Relaxed structures from a DFT study of interstitial H in amorphous In-Zn oxide (In:Zn = 1:1)

They can include metastable forms and reference structures, such as a clean host or a free molecule. Learned potentials proposed many of the starting structures, and made any amorphous part.

A periodic cell (HIn36O90Zn36, charge +1), relaxed in r2SCAN:
163
Lattice="12.7925 0 0 0 12.7925 0 0 0 12.7925" pbc="T T T"
Zn 9.144 9.728 0.106
O 2.897 3.968 0.295
O 8.491 5.892 0.423
In 12.58 0.827 0.625
O 1.806 1.386 0.704
Zn 4.804 3.345 0.68
O 11.366 6.377 0.651
In 6.634 6.829 0.71
O 8.638 2.656 0.849
O 11.905 3.078 0.798
In 0.136 8.008 0.842
O 7.4 8.873 0.829
In 5.744 12.572 0.945
O 3.746 11.985 1.039
O 10.58 0.667 1.232
O 1.431 6.475 1.201
O 1.392 9.975 1.226
O 7.724 0.025 1.336
Zn 12.377 4.936 1.517
In 3.44 9.825 1.873
O 9.489 10.155 1.942
Zn 9.693 6.172 1.968
Zn 7.39 1.882 2.196
In 10.341 2.642 2.203
Zn 2.299 3.517 2.182
In 2.52 0.225 2.39
O 5.872 3.131 2.401
In 9.521 12.16 2.504
O 0.495 12.545 2.46
O 12.192 8.676 2.593
O 6.006 6.784 2.667
O 0.768 4.464 2.898
In 7.581 9.445 2.87
O 5.427 9.923 2.945
O 10.294 4.632 2.96
Zn 2.156 6.391 3.041
O 8.939 7.588 3.022
In 0.291 10.5 3.022
O 3.153 8.105 3.084
Zn 10.422 8.856 3.096
O 5.723 0.233 3.221
O 2.913 2.02 3.284
O 3.486 4.844 3.323
O 8.853 1.33 3.396
In 5.584 5 3.523
O 2.927 11.375 3.72
O 11.246 11.649 3.811
In 4.847 1.975 4.016
O 11.577 2.102 3.959
Zn 12.449 0.406 4.121
O 8.312 11.251 4.064
In 4.918 8.162 4.205
Zn 4.849 11.394 4.176
Zn 0.053 3.553 4.405
Zn 7.188 12.701 4.559
Zn 10.09 4.945 4.843
O 7.053 8.595 4.839
O 0.813 9.75 4.939
Zn 9.836 1.751 4.964
Zn 8.788 7.644 5
O 5.586 3.605 5.121
O 1.661 6.35 5.128
O 10.238 9.111 5.052
O 4.899 6.324 5.284
In 3.15 4.84 5.427
In 10.018 11.175 5.45
O 4.083 0.824 5.609
O 1.643 3.341 5.629
O 0.915 0.103 5.658
O 9.086 3.382 5.727
Zn 2.313 1.516 5.825
O 3.726 9.398 5.761
In 2.263 11.178 5.792
O 5.921 11.405 5.808
O 11.781 4.398 5.859
Zn 11.974 9.18 5.925
O 9.579 6.339 6.032
O 7.244 1.055 6.119
In 1.903 8.186 6.083
O 10.301 0.453 6.323
Zn 0.205 5.793 6.381
In 7.03 9.798 6.532
In 7.086 3.162 6.562
O 12.452 7.585 6.926
O 11.605 10.884 6.975
O 8.607 11.003 7.038
Zn 12.216 0.157 7.055
In 5.355 0.176 7.163
In 10.529 3.305 7.278
In 5.413 6.23 7.304
O 3.781 4.71 7.424
Zn 0.956 3.273 7.49
O 1.716 9.911 7.53
In 8.555 0.285 7.627
O 7.11 4.981 7.579
O 3.139 7.449 7.676
O 5.991 8.414 7.703
In 10.564 6.969 7.765
O 3.679 11.726 7.753
O 2.325 1.852 7.872
O 12.152 2.168 7.913
O 5.711 2.24 8.003
In 3.87 9.472 7.957
O 0.922 5.106 8.215
O 9.554 8.666 8.279
O 8.883 2.419 8.439
Zn 10.177 10.52 8.37
O 10.394 4.961 8.508
Zn 0.227 10.6 8.481
In 3.877 2.964 8.642
O 0.452 12.566 8.769
O 6.767 12.625 8.834
In 2.529 0.071 9.137
In 2.769 5.954 9.063
In 8.357 4.734 9.266
O 9.597 12.268 9.338
O 5.058 6.259 9.407
Zn 12.259 5.145 9.561
In 6.298 7.928 9.804
O 11.644 10.287 9.779
In 12.671 1.536 9.879
O 4.427 9.276 9.943
O 4.242 1.18 10.046
Zn 9.49 1.474 10.024
O 11.42 6.803 10.046
In 6.27 1.636 10.051
Zn 9.024 8.535 10.086
O 8.184 6.669 10.159
O 3.403 4.221 10.263
O 6.83 3.698 10.463
O 7.438 9.576 10.498
In 7.743 11.661 10.546
Zn 11.782 8.596 10.578
O 1.756 1.59 10.691
O 0.03 3.718 10.726
Zn 5.263 4.966 10.845
O 2.389 6.837 11.023
O 2.613 11.717 11.029
O 7.931 1.035 11.136
O 11.027 1.454 11.128
Zn 11.009 11.674 11.06
O 9.617 4.314 11.185
Zn 4.261 10.79 11.179
H 1.278 8.065 11.339
Zn 1.907 3.413 11.379
Zn 3.803 8.034 11.456
In 10 6.378 11.704
O 10.1 8.503 11.745
O 0.629 8.75 11.682
Zn 11.191 3.345 11.823
O 5.691 7.53 11.803
O 5.981 11.488 11.875
O 9.311 11.477 11.996
In 3.208 0.762 12.05
O 12.597 12.038 12.075
Zn 1.249 10.794 12.21
In 7.826 4.008 12.371
Zn 6.146 9.535 12.359
Zn 2.462 5.756 12.599
Zn 9.007 0.652 12.748
O 5.858 4.844 12.739
O 4.094 9.453 12.724
O 5.032 1.556 12.77

A periodic cell (HIn36O90Zn36, charge +1), relaxed in HSE06:
163
Lattice="12.7925 0 0 0 12.7925 0 0 0 12.7925" pbc="T T T"
O 4.984 1.533 0.017
Zn 9.123 9.725 0.101
O 2.886 3.962 0.288
O 8.486 5.894 0.417
In 12.561 0.787 0.645
O 1.782 1.314 0.686
Zn 4.803 3.346 0.676
O 11.376 6.365 0.67
In 6.627 6.819 0.697
O 8.619 2.654 0.842
O 11.872 3.035 0.803
O 7.379 8.856 0.832
In 0.137 7.977 0.856
In 5.731 12.565 0.941
O 3.767 11.94 1.101
O 10.558 0.641 1.228
O 1.508 6.546 1.225
O 7.697 0.023 1.347
O 1.429 9.977 1.251
Zn 12.266 4.877 1.593
In 3.468 9.81 1.857
O 9.437 10.175 1.939
Zn 9.671 6.175 1.972
Zn 7.372 1.885 2.195
In 10.315 2.608 2.197
Zn 2.296 3.548 2.195
In 2.52 0.218 2.386
O 5.86 3.149 2.399
O 12.164 8.726 2.542
In 9.502 12.164 2.517
O 0.5 12.532 2.479
O 6.006 6.762 2.651
O 0.756 4.473 2.898
O 10.322 4.621 2.933
In 7.569 9.446 2.86
O 8.943 7.608 3.011
O 5.435 9.924 2.954
In 0.308 10.495 3.014
Zn 2.188 6.424 3.054
O 3.192 8.134 3.104
Zn 10.408 8.905 3.089
O 5.729 0.265 3.237
O 2.937 2.02 3.233
O 8.859 1.346 3.385
O 3.489 4.857 3.357
In 5.582 5.002 3.529
O 2.925 11.423 3.776
O 11.23 11.641 3.808
O 11.576 2.097 3.949
In 4.841 2 4.012
Zn 12.438 0.392 4.127
O 8.311 11.26 4.072
In 4.935 8.168 4.219
Zn 4.848 11.411 4.157
Zn 0.059 3.544 4.41
Zn 7.174 12.698 4.572
Zn 10.11 4.921 4.838
O 7.052 8.609 4.834
O 0.816 9.738 4.926
Zn 9.842 1.74 4.964
Zn 8.797 7.659 4.979
O 10.244 9.12 5.046
O 5.65 3.608 5.096
O 1.67 6.375 5.142
O 4.914 6.337 5.295
In 3.14 4.869 5.441
In 10.013 11.171 5.45
O 4.108 0.906 5.637
O 1.66 3.349 5.626
O 0.911 0.107 5.67
O 9.109 3.371 5.737
O 3.724 9.396 5.778
In 2.24 11.175 5.792
O 5.906 11.416 5.809
Zn 2.313 1.514 5.857
O 11.792 4.397 5.872
Zn 11.978 9.184 5.924
O 9.572 6.335 5.999
O 7.262 1.053 6.131
In 1.912 8.202 6.089
O 10.297 0.434 6.318
Zn 0.21 5.807 6.389
In 7.005 9.811 6.519
In 7.107 3.153 6.553
O 12.419 7.581 6.927
O 11.6 10.882 6.975
O 8.596 10.984 7.023
Zn 12.213 0.16 7.061
In 5.354 0.185 7.158
In 10.527 3.315 7.294
In 5.456 6.212 7.294
O 3.8 4.725 7.41
Zn 0.953 3.289 7.479
O 1.71 9.934 7.516
In 8.556 0.265 7.619
O 7.131 4.961 7.579
In 10.537 6.963 7.728
O 3.091 7.478 7.703
O 5.997 8.413 7.691
O 3.679 11.747 7.762
O 2.326 1.877 7.891
O 12.15 2.183 7.911
O 5.719 2.252 7.992
In 3.855 9.479 7.954
O 0.937 5.117 8.218
O 9.573 8.646 8.303
O 8.905 2.395 8.434
Zn 10.177 10.502 8.367
O 10.379 4.98 8.498
Zn 0.221 10.625 8.484
In 3.892 2.976 8.622
O 0.469 12.585 8.774
O 6.762 12.626 8.819
In 2.544 0.093 9.141
In 2.786 5.962 9.058
In 8.363 4.744 9.274
O 9.566 12.24 9.322
O 5.071 6.266 9.376
Zn 12.275 5.166 9.563
In 6.288 7.936 9.789
O 11.648 10.277 9.785
In 12.691 1.561 9.862
O 4.429 9.289 9.924
O 4.261 1.208 10.043
Zn 9.492 1.429 10.018
In 6.29 1.642 10.007
O 11.417 6.787 10.09
Zn 9.009 8.498 10.099
O 3.422 4.228 10.234
O 8.156 6.659 10.155
O 6.855 3.692 10.456
O 7.43 9.57 10.486
In 7.726 11.652 10.533
Zn 11.777 8.588 10.594
O 1.766 1.597 10.677
O 0.034 3.718 10.715
Zn 5.287 4.972 10.822
O 2.401 6.821 11.02
O 2.623 11.739 11.043
O 7.916 1.017 11.117
O 11.051 1.439 11.09
Zn 11.008 11.648 11.076
O 9.626 4.324 11.197
Zn 4.26 10.792 11.18
Zn 1.922 3.425 11.348
Zn 3.807 8.036 11.428
H 1.269 8.051 11.364
In 10.019 6.37 11.724
O 0.623 8.725 11.712
Zn 11.201 3.318 11.811
O 5.69 7.509 11.786
O 10.087 8.487 11.756
O 5.983 11.48 11.878
In 3.197 0.777 12.04
O 9.289 11.469 11.978
O 12.575 11.995 12.122
Zn 1.259 10.795 12.242
Zn 6.147 9.519 12.342
In 7.838 4.014 12.364
Zn 2.465 5.764 12.62
O 5.873 4.831 12.72
O 4.102 9.442 12.71
Zn 8.968 0.624 12.751

A periodic cell (HIn36O90Zn36, net moment 1 μB), relaxed in r2SCAN:
163
Lattice="12.7925 0 0 0 12.7925 0 0 0 12.7925" pbc="T T T"
Zn 9.104 9.672 0.103
O 2.893 3.976 0.319
O 8.458 5.927 0.426
In 12.548 0.942 0.633
O 1.799 1.383 0.644
Zn 4.78 3.379 0.641
O 11.294 6.362 0.661
In 6.589 6.838 0.69
In 0.016 7.999 0.733
O 11.886 3.089 0.834
O 7.361 8.887 0.829
O 8.605 2.674 0.871
In 5.753 12.637 0.873
O 3.791 12.055 1.01
O 10.554 0.675 1.216
O 1.309 6.452 1.19
O 7.716 0.04 1.332
O 1.46 10.28 1.291
Zn 12.491 4.957 1.4
In 3.432 9.861 1.877
O 9.485 10.15 1.927
Zn 9.668 6.14 1.98
Zn 7.368 1.891 2.222
In 10.313 2.677 2.217
Zn 2.306 3.522 2.189
In 2.489 0.21 2.33
O 5.832 3.136 2.369
O 0.442 12.65 2.444
O 12.215 8.715 2.53
In 9.511 12.157 2.488
O 5.993 6.782 2.66
O 0.756 4.455 2.902
In 7.583 9.439 2.872
O 5.42 9.919 2.943
O 10.142 4.611 3.033
Zn 2.12 6.389 3.008
O 8.94 7.6 3.012
O 3.14 8.092 3.046
In 0.264 10.55 3.002
Zn 10.445 8.836 3.055
O 5.764 0.269 3.213
O 2.886 1.994 3.282
O 3.473 4.84 3.341
O 8.836 1.318 3.416
In 5.576 4.998 3.523
O 2.966 11.423 3.721
O 11.243 11.666 3.8
In 4.835 1.983 3.997
O 11.553 2.125 3.963
Zn 12.436 0.44 4.131
O 8.321 11.246 4.058
Zn 4.89 11.427 4.147
In 4.908 8.155 4.182
Zn 0.042 3.567 4.419
Zn 7.225 12.726 4.55
O 7.061 8.587 4.838
Zn 10.068 4.896 4.92
O 0.814 9.752 4.899
Zn 9.841 1.745 4.98
Zn 8.809 7.64 4.987
O 10.255 9.109 5.013
O 5.651 3.587 5.095
O 1.627 6.329 5.119
O 4.896 6.318 5.272
In 3.114 4.838 5.432
In 10.03 11.165 5.441
O 0.915 0.092 5.639
O 4.11 0.845 5.606
O 1.61 3.332 5.678
O 3.733 9.365 5.72
Zn 2.318 1.513 5.76
O 9.128 3.339 5.818
In 2.28 11.169 5.753
O 5.947 11.398 5.789
O 11.781 4.345 5.919
Zn 11.986 9.143 5.887
O 9.572 6.34 6.043
In 1.912 8.167 6.037
O 7.269 1.045 6.134
O 10.325 0.426 6.325
Zn 0.218 5.736 6.436
In 7.049 9.788 6.532
In 7.111 3.154 6.579
O 12.449 7.549 6.901
O 11.617 10.827 6.975
O 8.61 11.029 7.034
Zn 12.242 0.076 7.056
In 5.389 0.169 7.144
In 5.433 6.224 7.286
In 10.596 3.228 7.377
O 3.8 4.696 7.4
O 1.741 9.888 7.454
Zn 0.926 3.135 7.585
O 7.128 4.983 7.574
O 3.14 7.415 7.641
In 8.578 0.307 7.654
O 5.98 8.424 7.7
O 3.721 11.681 7.695
O 2.365 1.773 7.812
In 10.557 6.956 7.776
In 3.888 9.433 7.928
O 5.728 2.233 8.009
O 12.163 2.009 8.076
O 0.939 5.017 8.249
O 9.475 8.654 8.19
Zn 10.123 10.509 8.326
O 8.875 2.411 8.462
O 10.423 4.936 8.535
Zn 0.214 10.371 8.512
In 3.873 2.938 8.588
O 0.542 12.33 8.704
O 6.771 12.639 8.844
In 2.579 0.024 9.064
In 2.806 5.93 9.062
H 0.509 8.798 9.245
In 8.379 4.75 9.267
O 5.089 6.253 9.38
O 9.61 12.315 9.373
Zn 12.374 5.283 9.645
In 6.282 7.945 9.82
O 11.485 10.302 9.755
O 4.394 9.296 9.934
In 12.604 0.967 10.042
O 4.215 1.151 10.002
O 11.358 6.888 9.957
Zn 9.059 8.555 10.036
Zn 9.481 1.523 10.076
In 6.244 1.649 10.083
O 3.459 4.156 10.232
O 8.175 6.69 10.15
O 6.854 3.699 10.46
Zn 11.984 8.593 10.529
O 7.456 9.585 10.463
In 7.723 11.665 10.546
O 1.66 1.679 10.596
Zn 5.262 4.959 10.824
O 2.462 6.746 10.976
O 2.57 11.78 11.016
O 11.039 1.723 11.108
Zn 10.913 11.511 11.146
O 7.914 1.033 11.153
O 0.197 4.396 11.224
O 9.626 4.372 11.204
Zn 4.194 10.805 11.186
Zn 1.89 3.458 11.327
Zn 3.686 8.073 11.456
In 9.964 6.431 11.694
O 10.103 8.533 11.704
Zn 11.333 3.532 11.788
O 5.641 7.577 11.804
O 5.955 11.486 11.844
O 12.564 12.296 11.833
O 0.424 9.078 11.868
In 3.184 0.837 11.972
O 9.253 11.469 12.047
Zn 1.148 10.858 12.197
In 7.837 4.037 12.371
Zn 6.09 9.545 12.364
Zn 2.288 5.723 12.536
O 5.06 1.612 12.641
O 5.862 4.863 12.713
O 4.048 9.479 12.718
Zn 8.984 0.707 12.762

A periodic cell (HIn36O90Zn36, net moment 1 μB), relaxed in HSE06:
163
Lattice="12.7925 0 0 0 12.7925 0 0 0 12.7925" pbc="T T T"
Zn 9.062 9.683 0.096
O 2.888 3.977 0.322
O 8.44 5.92 0.432
In 12.531 0.915 0.638
O 1.782 1.301 0.603
Zn 4.776 3.38 0.643
O 11.275 6.351 0.671
In 6.573 6.818 0.674
In 12.761 7.966 0.746
O 11.876 3.059 0.844
O 7.33 8.868 0.829
O 8.597 2.667 0.868
In 5.747 12.627 0.871
O 3.821 12.002 1.071
O 10.54 0.658 1.21
O 1.28 6.458 1.203
O 7.695 0.034 1.34
O 1.48 10.353 1.313
Zn 12.449 4.935 1.449
In 3.433 9.861 1.858
O 9.436 10.17 1.92
Zn 9.637 6.128 1.994
Zn 7.359 1.895 2.224
In 10.303 2.66 2.216
Zn 2.306 3.54 2.201
In 2.481 0.193 2.313
O 5.825 3.15 2.369
O 12.191 8.768 2.495
In 9.498 12.163 2.498
O 0.436 12.663 2.458
O 5.982 6.758 2.641
O 0.751 4.452 2.923
In 7.572 9.435 2.862
O 5.418 9.909 2.939
O 10.157 4.597 3.029
Zn 2.136 6.401 2.991
O 8.943 7.62 2.999
O 3.151 8.105 3.03
Zn 10.428 8.884 3.047
In 0.267 10.564 3
O 5.771 0.291 3.229
O 2.909 1.982 3.228
O 8.846 1.327 3.407
O 3.471 4.849 3.365
In 5.57 4.995 3.524
O 2.958 11.46 3.761
O 11.235 11.66 3.79
In 4.828 1.996 3.987
O 11.547 2.129 3.968
Zn 12.424 0.439 4.136
O 8.324 11.249 4.064
Zn 4.886 11.435 4.119
In 4.909 8.153 4.163
Zn 0.035 3.567 4.445
Zn 7.222 12.726 4.552
O 7.059 8.595 4.827
Zn 10.084 4.881 4.931
O 0.814 9.74 4.886
Zn 9.842 1.741 4.987
Zn 8.823 7.658 4.97
O 10.267 9.123 5.006
O 5.7 3.583 5.065
O 1.625 6.345 5.14
O 4.897 6.332 5.262
In 3.098 4.859 5.435
In 10.031 11.163 5.437
O 0.914 0.094 5.647
O 4.131 0.921 5.632
O 1.622 3.34 5.689
O 3.734 9.362 5.711
In 2.255 11.159 5.745
Zn 2.318 1.509 5.794
O 9.143 3.331 5.834
O 5.932 11.404 5.779
Zn 11.989 9.129 5.892
O 11.794 4.348 5.968
O 9.597 6.359 6.011
In 1.935 8.176 6.029
O 7.288 1.033 6.142
O 10.324 0.399 6.311
Zn 0.223 5.755 6.471
In 7.028 9.804 6.503
In 7.127 3.142 6.556
O 12.433 7.551 6.943
O 11.619 10.828 6.963
O 8.609 10.998 7.025
Zn 12.236 0.103 7.058
In 5.398 0.171 7.125
In 5.452 6.235 7.256
In 10.574 3.254 7.422
O 3.821 4.702 7.376
O 1.748 9.881 7.441
O 7.104 4.971 7.546
In 8.594 0.277 7.649
Zn 0.913 3.153 7.588
O 3.147 7.427 7.633
O 5.982 8.441 7.688
O 3.726 11.693 7.694
O 2.371 1.8 7.833
In 10.549 6.924 7.778
In 3.888 9.442 7.908
O 5.742 2.236 7.987
O 12.151 2.033 8.075
O 9.506 8.618 8.225
O 0.974 5.033 8.293
Zn 10.144 10.468 8.314
O 8.883 2.336 8.444
O 10.267 4.963 8.506
Zn 0.22 10.425 8.476
In 3.899 2.944 8.559
O 0.567 12.373 8.697
O 6.778 12.626 8.825
In 2.874 5.93 9.039
In 2.606 0.048 9.06
In 8.316 4.798 9.259
H 0.756 8.862 9.336
O 5.113 6.25 9.35
O 9.612 12.276 9.374
O 11.538 10.263 9.738
Zn 12.626 5.45 9.806
In 6.237 7.965 9.817
O 4.369 9.281 9.913
In 12.634 0.976 10.044
O 4.252 1.165 9.998
In 6.286 1.649 10.012
O 11.384 6.857 10.004
Zn 9.006 8.524 10.043
Zn 9.497 1.498 10.077
O 3.502 4.15 10.202
O 8.121 6.69 10.182
O 6.884 3.689 10.446
O 7.423 9.584 10.447
In 7.699 11.655 10.541
O 1.688 1.673 10.583
Zn 11.893 8.599 10.618
Zn 5.283 4.954 10.814
O 2.432 6.72 10.934
O 2.576 11.787 11.006
O 7.907 1.016 11.135
O 11.079 1.776 11.055
Zn 10.885 11.514 11.075
O 9.65 4.381 11.235
Zn 4.18 10.781 11.177
Zn 1.975 3.415 11.338
O 0.315 4.463 11.366
Zn 3.656 8.043 11.448
In 9.947 6.416 11.705
O 10.054 8.508 11.715
Zn 11.379 3.557 11.792
O 5.611 7.554 11.798
O 5.941 11.468 11.849
O 12.531 12.301 11.812
O 0.409 9.054 11.905
In 3.195 0.814 11.96
O 9.235 11.458 12.02
Zn 1.113 10.859 12.206
In 7.86 4.032 12.366
Zn 6.054 9.524 12.374
Zn 2.115 5.681 12.487
O 5.009 1.583 12.696
O 5.888 4.837 12.693
O 4.017 9.456 12.701
Zn 8.952 0.684 12.767

A periodic cell (HIn36O90Zn36, charge -1), relaxed in r2SCAN:
163
Lattice="12.7925 0 0 0 12.7925 0 0 0 12.7925" pbc="T T T"
Zn 9.031 9.689 0.165
O 2.826 4.022 0.301
O 8.376 5.886 0.435
In 12.362 7.892 0.496
In 12.516 0.978 0.594
O 1.778 1.402 0.613
Zn 4.714 3.405 0.573
O 11.158 6.151 0.654
In 6.55 6.85 0.674
In 5.794 12.701 0.79
O 8.563 2.687 0.926
O 11.871 3.089 0.856
O 7.305 8.896 0.887
O 3.841 12.213 0.868
O 1.123 6.51 1.125
O 10.536 0.698 1.243
O 7.714 0.05 1.357
Zn 12.501 4.927 1.395
O 1.625 10.633 1.357
In 3.425 9.758 1.925
Zn 9.578 6.083 1.984
O 9.45 10.194 1.978
In 2.437 0.104 2.24
In 10.289 2.695 2.244
Zn 2.28 3.449 2.166
Zn 7.336 1.885 2.272
O 5.743 3.079 2.316
O 12.153 8.821 2.297
O 0.37 12.735 2.438
In 9.497 12.193 2.533
O 5.952 6.717 2.645
O 0.769 4.473 2.912
Zn 2.006 6.312 2.921
In 7.601 9.482 2.898
O 5.405 9.863 2.927
In 0.188 10.601 2.899
O 8.956 7.604 2.998
Zn 10.454 8.844 3.039
O 10.056 4.6 3.096
O 2.834 1.904 3.249
O 3.053 8.046 3.237
O 5.791 0.228 3.251
O 3.421 4.812 3.337
O 8.824 1.336 3.456
In 5.523 4.914 3.493
O 3.038 11.425 3.709
O 11.238 11.7 3.813
In 4.771 1.895 3.981
O 11.535 2.179 4
Zn 12.421 0.495 4.138
O 8.334 11.259 4.11
In 5.04 8.078 4.157
Zn 4.94 11.333 4.208
Zn 0.019 3.632 4.456
Zn 7.223 12.725 4.612
O 0.807 9.764 4.749
O 7.115 8.606 4.84
Zn 9.841 1.749 5.022
O 5.66 3.49 5.045
Zn 10.027 4.899 4.979
Zn 8.856 7.632 4.963
O 10.318 9.095 4.995
O 1.555 6.348 5.13
O 4.924 6.247 5.25
In 3.066 4.877 5.432
In 10.071 11.141 5.455
O 0.889 0.125 5.641
O 4.071 0.79 5.64
In 2.205 8.251 5.592
O 4.01 9.376 5.624
O 1.595 3.349 5.688
In 2.292 11.271 5.687
Zn 2.305 1.544 5.77
O 6.012 11.399 5.844
O 9.129 3.324 5.884
Zn 12.088 9.074 5.862
O 11.779 4.408 5.959
O 9.433 6.309 6.095
O 7.294 1.046 6.188
O 10.356 0.406 6.337
Zn 0.179 5.867 6.521
In 7.077 3.145 6.582
In 7.12 9.767 6.579
O 12.224 7.555 7.012
O 11.669 10.763 7.003
O 8.659 11.056 7.047
Zn 12.239 0.079 7.078
In 5.398 0.155 7.193
O 1.863 9.843 7.155
In 5.414 6.244 7.293
In 10.624 3.267 7.419
O 3.793 4.676 7.385
O 3.239 7.386 7.486
Zn 0.92 3.17 7.607
O 7.082 4.949 7.603
In 8.61 0.335 7.697
O 6.044 8.411 7.722
O 3.734 11.67 7.72
O 2.333 1.77 7.818
In 10.373 6.985 7.849
In 3.913 9.404 7.878
O 5.724 2.205 8.041
O 12.172 2.003 8.093
O 0.931 5.047 8.278
O 9.262 8.654 8.264
Zn 0.327 10.273 8.34
Zn 10.139 10.477 8.298
O 8.915 2.455 8.53
In 3.867 2.921 8.58
O 10.438 4.963 8.597
O 0.515 12.24 8.712
O 6.797 12.641 8.89
In 2.821 5.97 9.001
In 2.554 0 9.058
H 0.898 9.014 9.248
In 8.363 4.645 9.277
O 5.119 6.31 9.394
O 9.666 12.389 9.389
Zn 12.362 5.366 9.669
In 6.53 7.922 9.791
O 4.432 9.325 9.898
O 11.118 10.037 9.918
In 12.576 0.899 10.046
O 4.172 1.119 9.976
Zn 9.517 1.541 10.146
O 8.241 6.601 10.136
O 11.379 6.978 10.053
In 6.192 1.616 10.189
O 3.447 4.166 10.199
Zn 12.457 8.594 10.24
Zn 9.466 8.817 10.23
O 6.808 3.671 10.482
In 7.787 11.664 10.55
O 1.623 1.667 10.585
O 7.639 9.561 10.57
Zn 5.242 4.974 10.79
O 2.468 6.779 10.913
O 2.563 11.764 11.007
O 7.93 1.038 11.191
O 11.103 1.765 11.157
O 9.591 4.3 11.231
Zn 4.185 10.783 11.182
Zn 10.953 11.378 11.247
Zn 1.892 3.446 11.3
O 0.239 4.499 11.279
Zn 3.779 8.053 11.361
In 9.855 6.393 11.646
O 5.722 7.635 11.745
Zn 11.357 3.593 11.802
O 5.972 11.481 11.806
O 12.558 12.269 11.84
O 0.411 9.112 11.926
In 3.183 0.831 11.959
O 10.151 8.413 12.087
O 9.257 11.48 12.107
Zn 1.194 10.843 12.212
Zn 6.107 9.561 12.346
In 7.777 4.003 12.39
Zn 2.058 5.757 12.448
O 5.136 1.684 12.474
O 5.804 4.895 12.691
O 4.04 9.437 12.748
Zn 8.991 0.707 12.79

A periodic cell (HIn36O90Zn36, charge -1), relaxed in HSE06:
163
Lattice="12.7925 0 0 0 12.7925 0 0 0 12.7925" pbc="T T T"
Zn 9.006 9.685 0.163
O 2.831 4.003 0.305
O 8.38 5.889 0.429
O 1.785 1.293 0.61
Zn 4.73 3.398 0.608
In 12.434 7.88 0.561
In 12.524 0.929 0.652
O 11.179 6.181 0.657
In 6.554 6.841 0.669
In 5.777 12.646 0.804
O 8.568 2.676 0.895
O 11.874 3.049 0.858
O 7.274 8.89 0.881
O 1.145 6.488 1.137
O 3.889 12.008 1.059
O 10.533 0.671 1.244
O 7.692 0.051 1.357
Zn 12.492 4.907 1.406
O 1.613 10.571 1.367
In 3.495 9.813 1.81
Zn 9.584 6.085 1.982
O 9.397 10.198 1.977
In 10.283 2.674 2.23
Zn 2.299 3.505 2.202
In 2.468 0.117 2.274
Zn 7.331 1.891 2.252
O 5.775 3.136 2.34
O 12.136 8.823 2.327
In 9.479 12.188 2.532
O 0.405 12.695 2.473
O 5.965 6.735 2.639
O 0.762 4.473 2.922
Zn 2.065 6.395 2.919
In 7.567 9.461 2.891
O 5.409 9.898 2.948
In 0.233 10.564 2.924
O 8.957 7.606 2.993
O 3.14 8.076 3.026
Zn 10.426 8.882 3.043
O 10.064 4.579 3.074
O 2.889 1.934 3.204
O 5.795 0.292 3.269
O 8.833 1.341 3.433
O 3.441 4.85 3.356
In 5.542 4.964 3.509
O 2.998 11.508 3.808
O 11.23 11.666 3.802
In 4.795 1.966 3.986
O 11.538 2.152 3.98
Zn 12.406 0.457 4.147
In 4.948 8.112 4.14
O 8.325 11.268 4.11
Zn 4.911 11.403 4.157
Zn 0.027 3.595 4.448
Zn 7.216 12.736 4.601
O 7.082 8.599 4.822
O 0.797 9.722 4.792
Zn 9.844 1.745 5.004
O 5.718 3.549 5.037
Zn 10.042 4.882 4.966
Zn 8.835 7.637 4.956
O 10.284 9.112 5.002
O 1.585 6.373 5.138
O 4.902 6.293 5.264
In 3.065 4.888 5.43
In 10.05 11.151 5.447
O 0.876 0.125 5.67
O 4.124 0.95 5.678
O 1.614 3.347 5.687
O 3.894 9.317 5.654
In 2.198 11.21 5.688
Zn 2.307 1.522 5.806
O 5.957 11.409 5.821
O 9.145 3.316 5.881
In 2.087 8.217 5.87
Zn 12.028 9.09 5.878
O 11.785 4.371 5.957
O 9.485 6.324 6.066
O 7.295 1.054 6.18
O 10.337 0.396 6.327
Zn 0.176 5.823 6.5
In 7.066 9.789 6.518
In 7.101 3.152 6.569
O 12.269 7.54 6.981
O 11.649 10.781 7.008
O 8.622 11.03 7.018
Zn 12.228 0.086 7.105
In 5.392 0.172 7.166
In 5.443 6.234 7.277
O 1.836 9.902 7.25
In 10.612 3.256 7.423
O 3.801 4.7 7.372
Zn 0.91 3.166 7.599
O 7.106 4.95 7.59
O 3.172 7.428 7.59
In 8.591 0.311 7.663
O 6.051 8.414 7.694
O 2.337 1.788 7.847
In 10.407 6.973 7.83
O 3.759 11.701 7.754
In 3.928 9.442 7.884
O 5.734 2.235 8.018
O 12.159 2.008 8.097
O 0.94 5.045 8.274
O 9.322 8.633 8.268
Zn 10.114 10.481 8.291
Zn 0.265 10.315 8.433
O 8.901 2.443 8.511
In 3.881 2.939 8.554
O 10.427 4.959 8.572
O 0.527 12.277 8.751
O 6.781 12.643 8.852
In 2.825 5.952 9.017
In 2.576 0.025 9.068
In 8.373 4.657 9.273
H 0.867 8.987 9.263
O 5.141 6.309 9.36
O 9.599 12.357 9.351
Zn 12.361 5.349 9.667
In 6.554 7.908 9.756
O 4.466 9.335 9.87
O 11.155 10.074 9.895
O 4.209 1.172 9.989
O 11.373 6.954 10.048
In 12.601 0.918 10.081
Zn 9.497 1.496 10.109
In 6.241 1.628 10.076
O 8.246 6.594 10.121
O 3.463 4.168 10.175
Zn 9.462 8.816 10.21
Zn 12.429 8.571 10.282
O 6.831 3.664 10.474
O 7.618 9.57 10.525
In 7.767 11.665 10.532
O 1.643 1.677 10.592
Zn 5.269 4.979 10.775
O 2.507 6.745 10.932
O 2.591 11.796 11.028
O 11.073 1.737 11.117
O 7.902 1.025 11.166
O 9.599 4.323 11.232
O 0.208 4.445 11.249
Zn 4.202 10.788 11.151
Zn 1.893 3.474 11.276
Zn 3.825 8.037 11.297
Zn 10.957 11.354 11.275
In 9.867 6.402 11.647
O 5.76 7.587 11.711
Zn 11.342 3.545 11.803
O 5.978 11.482 11.798
In 3.176 0.851 11.943
O 12.554 12.275 11.861
O 10.095 8.422 12.04
O 0.364 9.119 11.962
O 9.241 11.477 12.085
Zn 1.184 10.849 12.241
Zn 6.132 9.534 12.279
In 7.797 4.015 12.381
Zn 2.147 5.764 12.499
O 5.027 1.612 12.626
O 5.82 4.871 12.68
O 4.073 9.421 12.66
Zn 8.966 0.689 12.784
